Relaxed crystal structures

Bi2Si3S9 (P63/m), relaxed in HSE06+D3:
{"group": "P6_3/m", "cell": {"a": 8.334, "c": 11.505}, "sites": [["Bi", "4f", "1/3", "2/3", 0.012], ["Si", "6h", 0.273, 0.0592, 0.25], ["S", "6h", 0.0598, 0.7745, 0.25], ["S", "12i", 0.0509, 0.6511, 0.5942]]}

BiCuRuS4 (P21), relaxed in HSE06+D3:
{"group": "P2_1", "cell": {"a": 5.617, "b": 5.585, "c": 8.024, "beta": 94.31}, "sites": [["Ru", "2a", 0.7473, 0, 0.0005], ["S", "2a", 0.139, 0.8862, 0.0618], ["S", "2a", 0.6411, 0.6141, 0.0661], ["S", "2a", 0.7157, 0.037, 0.2968], ["S", "2a", 0.2181, 0.4552, 0.2929], ["Bi", "2a", 0.2836, 1.0173, 0.3771], ["Cu", "2a", 0.8202, 0.4281, 0.2995]]}

Bi3Al3W2S13 (P312), relaxed in HSE06+D3:
{"group": "P312", "cell": {"a": 6.426, "c": 25.259}, "sites": [["W", "1a", 0, 0, 0], ["W", "3j", 0.4997, 0.5003, 0], ["S", "2h", "1/3", "2/3", 0.0609], ["S", "6l", 0.832, 0.1655, 0.0605], ["S", "6l", 0.3332, -0.0027, 0.1818], ["Bi", "6l", 0.667, 0.0004, 0.2438], ["S", "2g", 0, 0, 0.3187], ["S", "2h", "1/3", "2/3", 0.3181], ["S", "2i", "2/3", "1/3", 0.3187], ["Al", "2g", 0, 0, 0.4034], ["Al", "2h", "1/3", "2/3", 0.403], ["Al", "2i", "2/3", "1/3", 0.4034], ["S", "6l", 0.3333, -0.0005, 0.4396]]}

Bi3Al3W2Se13 (P312), relaxed in HSE06+D3:
{"group": "P312", "cell": {"a": 6.679, "c": 26.498}, "sites": [["W", "1a", 0, 0, 0], ["W", "3j", 0.4995, 0.5005, 0], ["Se", "2h", "1/3", "2/3", 0.062], ["Se", "6l", 0.8318, 0.1653, 0.0614], ["Se", "6l", 0.3331, -0.0028, 0.1803], ["Bi", "6l", 0.6671, 0.0004, 0.2434], ["Se", "2g", 0, 0, 0.3172], ["Se", "2h", "1/3", "2/3", 0.3165], ["Se", "2i", "2/3", "1/3", 0.3172], ["Al", "2g", 0, 0, 0.4028], ["Al", "2h", "1/3", "2/3", 0.4023], ["Al", "2i", "2/3", "1/3", 0.4028], ["Se", "6l", 0.3333, -0.0007, 0.4418]]}

Bi3Al3W2Se13 (P312), relaxed in HSE06+D3:
{"group": "P312", "cell": {"a": 6.558, "c": 25.729}, "sites": [["W", "1a", 0, 0, 0], ["W", "3j", 0.5009, 0.4991, 0], ["Se", "2h", "1/3", "2/3", 0.0634], ["Se", "6l", 0.8335, 0.1665, 0.0646], ["Se", "2g", 0, 0, 0.1858], ["Se", "2h", "1/3", "2/3", 0.1879], ["Se", "2i", "2/3", "1/3", 0.1855], ["Bi", "6l", 0.3337, 0.0021, 0.2522], ["Se", "6l", 0.6654, -0.0016, 0.3335], ["Al", "2g", 0, 0, 0.3962], ["Al", "2h", "1/3", "2/3", 0.396], ["Al", "2i", "2/3", "1/3", 0.3962], ["Se", "6l", 0.3334, 0.0001, 0.4414]]}

Bi3Al3W2Se13 (P312), no spin, relaxed in HSE06+D3:
{"group": "P312", "cell": {"a": 6.672, "c": 26.578}, "sites": [["W", "1a", 0, 0, 0], ["W", "3j", 0.5009, 0.4991, 0], ["Se", "2h", "1/3", "2/3", 0.0606], ["Se", "6l", 0.8335, 0.1665, 0.0618], ["Se", "2g", 0, 0, 0.1789], ["Se", "2h", "1/3", "2/3", 0.1813], ["Se", "2i", "2/3", "1/3", 0.1785], ["Bi", "6l", 0.3337, 0.0027, 0.2426], ["Se", "6l", 0.6648, -0.0023, 0.3159], ["Al", "6l", 0.6665, -0.0002, 0.4014], ["Se", "6l", 0.3334, 0.0003, 0.4406]]}

Bi3GaAl2Mo2Se13 (P312), relaxed in HSE06+D3:
{"group": "P312", "cell": {"a": 6.68, "c": 26.469}, "sites": [["Mo", "1a", 0, 0, 0], ["Mo", "3j", 0.4995, 0.5005, 0], ["Se", "2h", "1/3", "2/3", 0.0616], ["Se", "6l", 0.8317, 0.1652, 0.061], ["Se", "6l", 0.333, -0.0026, 0.1799], ["Bi", "6l", 0.6675, 0.0009, 0.2432], ["Se", "2g", 0, 0, 0.3171], ["Se", "2h", "1/3", "2/3", 0.3157], ["Se", "2i", "2/3", "1/3", 0.3172], ["Al", "2g", 0, 0, 0.403], ["Ga", "2h", "1/3", "2/3", 0.4025], ["Al", "2i", "2/3", "1/3", 0.403], ["Se", "6l", 0.3333, 0.0021, 0.4424]]}

Bi3Al3Mo2Se13 (P312), relaxed in HSE06+D3:
{"group": "P312", "cell": {"a": 6.669, "c": 26.457}, "sites": [["Mo", "1a", 0, 0, 0], ["Mo", "3j", 0.4998, 0.5002, 0], ["Se", "2h", "1/3", "2/3", 0.0615], ["Se", "6l", 0.8316, 0.1651, 0.0612], ["Se", "6l", 0.3344, -0.0208, 0.1789], ["Bi", "2g", 0, 0, 0.2353], ["Bi", "2h", "1/3", "2/3", 0.2545], ["Bi", "2i", "2/3", "1/3", 0.2362], ["Se", "6l", 0.6865, 0.019, 0.3161], ["Al", "6l", 0.666, -0.0006, 0.4018], ["Se", "6l", 0.3333, -0.0004, 0.441]]}

Bi3Sc3Mo2Se13 (P312), relaxed in HSE06+D3:
{"group": "P312", "cell": {"a": 6.679, "c": 25.89}, "sites": [["Mo", "1a", 0, 0, 0], ["Mo", "3j", 0.5007, 0.4993, 0], ["Se", "2h", "1/3", "2/3", 0.0617], ["Se", "6l", 0.8335, 0.1665, 0.0629], ["Se", "2g", 0, 0, 0.1838], ["Se", "2h", "1/3", "2/3", 0.1859], ["Se", "2i", "2/3", "1/3", 0.1835], ["Bi", "6l", 0.3336, 0.002, 0.2481], ["Se", "6l", 0.6658, -0.0011, 0.3269], ["Sc", "2g", 0, 0, 0.393], ["Sc", "2h", "1/3", "2/3", 0.3931], ["Sc", "2i", "2/3", "1/3", 0.393], ["Se", "6l", 0.3334, 0.0003, 0.4437]]}

Bi3Al3Mo2Se13 (P312), no spin, relaxed in HSE06+D3:
{"group": "P312", "cell": {"a": 6.554, "c": 25.718}, "sites": [["Mo", "1a", 0, 0, 0], ["Mo", "3j", 0.4997, 0.5003, 0], ["Se", "2h", "1/3", "2/3", 0.0643], ["Se", "6l", 0.8317, 0.1652, 0.0637], ["Se", "6l", 0.3336, -0.0048, 0.1857], ["Bi", "2g", 0, 0, 0.2507], ["Bi", "2h", "1/3", "2/3", 0.2528], ["Bi", "2i", "2/3", "1/3", 0.2508], ["Se", "6l", 0.6685, 0.0017, 0.3338], ["Al", "2g", 0, 0, 0.3969], ["Al", "2h", "1/3", "2/3", 0.3973], ["Al", "2i", "2/3", "1/3", 0.397], ["Se", "6l", 0.3334, 0, 0.442]]}

Bi3Sc3Mo2Se10S3 (P312), relaxed in HSE06+D3:
{"group": "P312", "cell": {"a": 6.619, "c": 25.568}, "sites": [["Mo", "1a", 0, 0, 0], ["Mo", "3j", 0.5007, 0.4993, 0], ["Se", "2h", "1/3", "2/3", 0.0628], ["Se", "6l", 0.8335, 0.1665, 0.064], ["Se", "2g", 0, 0, 0.1866], ["Se", "2h", "1/3", "2/3", 0.1887], ["Se", "2i", "2/3", "1/3", 0.1864], ["Bi", "6l", 0.3336, 0.0018, 0.2526], ["S", "6l", 0.6659, -0.0011, 0.3282], ["Sc", "2g", 0, 0, 0.3906], ["Sc", "2h", "1/3", "2/3", 0.3906], ["Sc", "2i", "2/3", "1/3", 0.3906], ["Se", "6l", 0.3334, 0.0002, 0.443]]}
